Relaxed structures from a DFT study of the etch step *CuI + *I → CuI2(g) (the Cu is an adatom, and takes I from the terrace) on Cu(100) with 1.0 I per nm² on its terrace

They can include metastable forms and reference structures, such as a clean host or a free molecule. Learned potentials proposed many of the starting structures, and made any amorphous part.

A slab (Cu65I2), relaxed in r2SCAN+rVV10 with the first 32 atoms held:
67
Lattice="10.07 0 0 0 10.07 0 0 0 20" pbc="T T F"
Cu 1.259 1.259 6
Cu 3.776 1.259 6
Cu 6.294 1.259 6
Cu 8.811 1.259 6
Cu 1.259 3.776 6
Cu 3.776 3.776 6
Cu 6.294 3.776 6
Cu 8.811 3.776 6
Cu 1.259 6.294 6
Cu 3.776 6.294 6
Cu 6.294 6.294 6
Cu 8.811 6.294 6
Cu 1.259 8.811 6
Cu 3.776 8.811 6
Cu 6.294 8.811 6
Cu 8.811 8.811 6
Cu 0 0 7.78
Cu 2.518 0 7.78
Cu 5.035 0 7.78
Cu 7.552 0 7.78
Cu 0 2.518 7.78
Cu 2.518 2.518 7.78
Cu 5.035 2.518 7.78
Cu 7.552 2.518 7.78
Cu 0 5.035 7.78
Cu 2.518 5.035 7.78
Cu 5.035 5.035 7.78
Cu 7.552 5.035 7.78
Cu 0 7.552 7.78
Cu 2.518 7.552 7.78
Cu 5.035 7.552 7.78
Cu 7.552 7.552 7.78
Cu 1.257 1.259 9.545
Cu 6.303 1.248 9.56
Cu 8.81 1.247 9.577
Cu 3.791 1.254 9.562
Cu 1.275 3.8 9.578
Cu 3.781 3.794 9.585
Cu 6.285 3.781 9.593
Cu 8.814 3.771 9.557
Cu 1.267 6.297 9.588
Cu 3.779 6.292 9.578
Cu 6.279 6.294 9.573
Cu 8.803 6.285 9.564
Cu 1.27 8.795 9.579
Cu 3.786 8.811 9.596
Cu 6.277 8.807 9.603
Cu 8.792 8.823 9.579
Cu 0.015 0 11.3
Cu 2.505 0.027 11.29
Cu 0.037 2.521 11.294
Cu 2.508 2.507 11.288
Cu 4.983 2.507 11.309
Cu 7.637 2.505 11.295
Cu 7.568 5.04 11.348
Cu 10.05 5.034 11.303
Cu 7.558 7.532 11.303
Cu 10.037 7.552 11.299
Cu 5.009 0.003 11.372
Cu 2.49 5.009 11.371
Cu 5.065 5.03 11.405
Cu 2.472 7.599 11.37
Cu 5.055 7.57 11.368
Cu 7.572 10.039 11.384
Cu 6.359 3.638 12.912
I 3.703 6.359 13.402
I 6.287 1.032 13.584

A slab (Cu65I2), relaxed in r2SCAN+rVV10 with the first 32 atoms held:
67
Lattice="10.07 0 0 0 10.07 0 0 0 20" pbc="T T F"
Cu 1.259 1.259 6
Cu 3.776 1.259 6
Cu 6.294 1.259 6
Cu 8.811 1.259 6
Cu 1.259 3.776 6
Cu 3.776 3.776 6
Cu 6.294 3.776 6
Cu 8.811 3.776 6
Cu 1.259 6.294 6
Cu 3.776 6.294 6
Cu 6.294 6.294 6
Cu 8.811 6.294 6
Cu 1.259 8.811 6
Cu 3.776 8.811 6
Cu 6.294 8.811 6
Cu 8.811 8.811 6
Cu 0 0 7.78
Cu 2.518 0 7.78
Cu 5.035 0 7.78
Cu 7.552 0 7.78
Cu 0 2.518 7.78
Cu 2.518 2.518 7.78
Cu 5.035 2.518 7.78
Cu 7.552 2.518 7.78
Cu 0 5.035 7.78
Cu 2.518 5.035 7.78
Cu 5.035 5.035 7.78
Cu 7.552 5.035 7.78
Cu 0 7.552 7.78
Cu 2.518 7.552 7.78
Cu 5.035 7.552 7.78
Cu 7.552 7.552 7.78
Cu 6.294 1.244 9.558
Cu 1.258 1.269 9.564
Cu 3.772 1.263 9.587
Cu 8.818 1.264 9.587
Cu 1.259 3.785 9.563
Cu 3.766 3.779 9.582
Cu 6.295 3.771 9.559
Cu 8.823 3.779 9.582
Cu 1.258 6.282 9.589
Cu 3.769 6.274 9.591
Cu 6.293 6.303 9.551
Cu 8.819 6.276 9.591
Cu 1.259 8.805 9.552
Cu 3.797 8.82 9.578
Cu 6.293 8.822 9.598
Cu 8.789 8.822 9.581
Cu 4.993 2.518 11.297
Cu 7.595 2.519 11.296
Cu 5.055 5.053 11.342
Cu 7.537 5.054 11.34
Cu 5.033 7.541 11.31
Cu 7.551 7.541 11.311
Cu 2.516 7.572 11.299
Cu 10.065 7.574 11.299
Cu 0.018 10.055 11.293
Cu 2.502 10.054 11.291
Cu -0.001 2.483 11.351
Cu 2.521 2.482 11.351
Cu 2.553 5.064 11.374
Cu 10.037 5.069 11.373
Cu 5.007 10.055 11.38
Cu 7.581 10.055 11.385
Cu 6.295 3.698 12.901
I 1.254 3.795 13.374
I 6.32 1.08 13.575

A slab (Cu65I2), relaxed in r2SCAN+rVV10 with the first 32 atoms held:
67
Lattice="10.07 0 0 0 10.07 0 0 0 20" pbc="T T F"
Cu 1.259 1.259 6
Cu 3.776 1.259 6
Cu 6.294 1.259 6
Cu 8.811 1.259 6
Cu 1.259 3.776 6
Cu 3.776 3.776 6
Cu 6.294 3.776 6
Cu 8.811 3.776 6
Cu 1.259 6.294 6
Cu 3.776 6.294 6
Cu 6.294 6.294 6
Cu 8.811 6.294 6
Cu 1.259 8.811 6
Cu 3.776 8.811 6
Cu 6.294 8.811 6
Cu 8.811 8.811 6
Cu 0 0 7.78
Cu 2.518 0 7.78
Cu 5.035 0 7.78
Cu 7.552 0 7.78
Cu 0 2.518 7.78
Cu 2.518 2.518 7.78
Cu 5.035 2.518 7.78
Cu 7.552 2.518 7.78
Cu 0 5.035 7.78
Cu 2.518 5.035 7.78
Cu 5.035 5.035 7.78
Cu 7.552 5.035 7.78
Cu 0 7.552 7.78
Cu 2.518 7.552 7.78
Cu 5.035 7.552 7.78
Cu 7.552 7.552 7.78
Cu 1.259 1.26 9.561
Cu 3.803 1.258 9.604
Cu 6.294 1.259 9.608
Cu 8.785 1.258 9.606
Cu 1.259 3.773 9.567
Cu 3.783 3.767 9.573
Cu 6.295 3.766 9.562
Cu 8.806 3.766 9.573
Cu 1.259 6.294 9.555
Cu 3.782 6.294 9.577
Cu 6.294 6.294 9.588
Cu 8.806 6.294 9.577
Cu 1.258 8.815 9.568
Cu 3.781 8.819 9.573
Cu 6.293 8.822 9.561
Cu 8.805 8.82 9.573
Cu 0.01 0.001 11.306
Cu 2.509 0.001 11.305
Cu 0.01 2.517 11.305
Cu 2.509 2.516 11.306
Cu 0.019 5.037 11.296
Cu 2.503 5.034 11.298
Cu 4.988 5.031 11.32
Cu 7.604 5.03 11.32
Cu 0.015 7.552 11.297
Cu 2.5 7.551 11.298
Cu 4.986 7.556 11.322
Cu 7.599 7.557 11.321
Cu 5.017 0.004 11.372
Cu 7.569 0.004 11.377
Cu 5.018 2.513 11.376
Cu 7.57 2.514 11.376
Cu 6.296 6.291 12.939
I 6.3 3.747 13.596
I 6.319 8.839 13.592

A slab (Cu65I2), relaxed in r2SCAN+rVV10 with the first 32 atoms held:
67
Lattice="10.07 0 0 0 10.07 0 0 0 20" pbc="T T F"
Cu 1.259 1.259 6
Cu 3.776 1.259 6
Cu 6.294 1.259 6
Cu 8.811 1.259 6
Cu 1.259 3.776 6
Cu 3.776 3.776 6
Cu 6.294 3.776 6
Cu 8.811 3.776 6
Cu 1.259 6.294 6
Cu 3.776 6.294 6
Cu 6.294 6.294 6
Cu 8.811 6.294 6
Cu 1.259 8.811 6
Cu 3.776 8.811 6
Cu 6.294 8.811 6
Cu 8.811 8.811 6
Cu 0 0 7.78
Cu 2.518 0 7.78
Cu 5.035 0 7.78
Cu 7.552 0 7.78
Cu 0 2.518 7.78
Cu 2.518 2.518 7.78
Cu 5.035 2.518 7.78
Cu 7.552 2.518 7.78
Cu 0 5.035 7.78
Cu 2.518 5.035 7.78
Cu 5.035 5.035 7.78
Cu 7.552 5.035 7.78
Cu 0 7.552 7.78
Cu 2.518 7.552 7.78
Cu 5.035 7.552 7.78
Cu 7.552 7.552 7.78
Cu 1.268 1.27 9.568
Cu 3.787 1.268 9.571
Cu 6.301 1.264 9.579
Cu 8.808 1.266 9.591
Cu 1.27 3.787 9.572
Cu 3.787 3.786 9.586
Cu 6.308 3.766 9.566
Cu 8.806 3.764 9.581
Cu 1.264 6.301 9.579
Cu 3.767 6.305 9.567
Cu 6.295 6.294 9.571
Cu 8.795 6.274 9.578
Cu 1.265 8.808 9.59
Cu 3.763 8.804 9.58
Cu 6.272 8.794 9.578
Cu 8.807 8.808 9.56
Cu 0.002 0.002 11.305
Cu 2.521 0.036 11.307
Cu 0.036 2.521 11.307
Cu 10.063 5.033 11.294
Cu 5.086 5.079 11.271
Cu 7.541 7.544 11.303
Cu 10.027 7.548 11.299
Cu 7.548 10.031 11.299
Cu 5.033 10.058 11.297
Cu 2.527 2.526 11.361
Cu 5.03 2.468 11.351
Cu 7.597 2.467 11.372
Cu 2.472 5.031 11.354
Cu 7.581 5.041 11.378
Cu 2.462 7.598 11.37
Cu 5.037 7.575 11.379
Cu 3.877 3.873 12.928
I 3.583 6.539 13.549
I 6.54 3.587 13.552

A slab (Cu65I2), relaxed in r2SCAN+rVV10 with the first 32 atoms held:
67
Lattice="10.07 0 0 0 10.07 0 0 0 20" pbc="T T F"
Cu 1.259 1.259 6
Cu 3.776 1.259 6
Cu 6.294 1.259 6
Cu 8.811 1.259 6
Cu 1.259 3.776 6
Cu 3.776 3.776 6
Cu 6.294 3.776 6
Cu 8.811 3.776 6
Cu 1.259 6.294 6
Cu 3.776 6.294 6
Cu 6.294 6.294 6
Cu 8.811 6.294 6
Cu 1.259 8.811 6
Cu 3.776 8.811 6
Cu 6.294 8.811 6
Cu 8.811 8.811 6
Cu 0 0 7.78
Cu 2.518 0 7.78
Cu 5.035 0 7.78
Cu 7.552 0 7.78
Cu 0 2.518 7.78
Cu 2.518 2.518 7.78
Cu 5.035 2.518 7.78
Cu 7.552 2.518 7.78
Cu 0 5.035 7.78
Cu 2.518 5.035 7.78
Cu 5.035 5.035 7.78
Cu 7.552 5.035 7.78
Cu 0 7.552 7.78
Cu 2.518 7.552 7.78
Cu 5.035 7.552 7.78
Cu 7.552 7.552 7.78
Cu 1.262 1.262 9.56
Cu 3.796 1.274 9.578
Cu 6.306 1.265 9.581
Cu 8.805 1.264 9.591
Cu 1.275 3.796 9.578
Cu 3.776 3.775 9.572
Cu 6.305 3.763 9.566
Cu 8.806 3.77 9.58
Cu 1.265 6.307 9.58
Cu 3.764 6.303 9.567
Cu 6.284 6.284 9.586
Cu 8.801 6.285 9.572
Cu 1.262 8.805 9.591
Cu 3.769 8.805 9.58
Cu 6.283 8.801 9.572
Cu 8.801 8.803 9.569
Cu 0 0 11.303
Cu 2.523 0.039 11.3
Cu 5.038 0.009 11.296
Cu 0.04 2.523 11.3
Cu 2.527 2.526 11.302
Cu 0.013 5.038 11.297
Cu 4.992 4.987 11.269
Cu 10.032 7.55 11.307
Cu 7.55 10.036 11.307
Cu 5.029 2.491 11.375
Cu 7.603 2.474 11.371
Cu 2.496 5.028 11.377
Cu 7.603 5.041 11.353
Cu 7.541 7.546 11.359
Cu 2.469 7.602 11.371
Cu 5.036 7.599 11.353
Cu 6.196 6.196 12.929
I 6.491 3.537 13.548
I 3.538 6.501 13.551
